Relaxed crystal structures

MnV5O6 (C2/m), relaxed in r2SCAN+U:
{"group": "C2/m", "cell": {"a": 5.465, "b": 9.464, "c": 5.063, "beta": 111.08}, "sites": [["Mn", "2b", 0, 0.5, 0], ["V", "2c", 0, 0, 0.5], ["V", "4h", 0, 0.6664, 0.5], ["V", "4g", 0, 0.1667, 0], ["O", "4i", 0.2471, 0, 0.2537], ["O", "8j", 0.2536, 0.3312, 0.2542]]}

MnV5O6 (Pmmm), relaxed in r2SCAN+U:
{"group": "Pmmm", "cell": {"a": 3.076, "b": 4.341, "c": 9.208}, "sites": [["Mn", "1a", 0, 0, 0], ["V", "2t", 0.5, 0.5, 0.1675], ["V", "2q", 0, 0, 0.335], ["V", "1h", 0.5, 0.5, 0.5], ["O", "1e", 0, 0.5, 0], ["O", "2s", 0.5, 0, 0.1709], ["O", "2r", 0, 0.5, 0.3336], ["O", "1d", 0.5, 0, 0.5]]}

MnV5O6 (P-3m1), relaxed in r2SCAN+U:
{"group": "P-3m1", "cell": {"a": 3.157, "c": 14.161}, "sites": [["Mn", "1a", 0, 0, 0], ["V", "2d", "1/3", "2/3", 0.1717], ["V", "2d", "2/3", "1/3", 0.3355], ["V", "1b", 0, 0, 0.5], ["O", "2d", "2/3", "1/3", 0.0893], ["O", "2c", 0, 0, 0.2535], ["O", "2d", "1/3", "2/3", 0.4178]]}
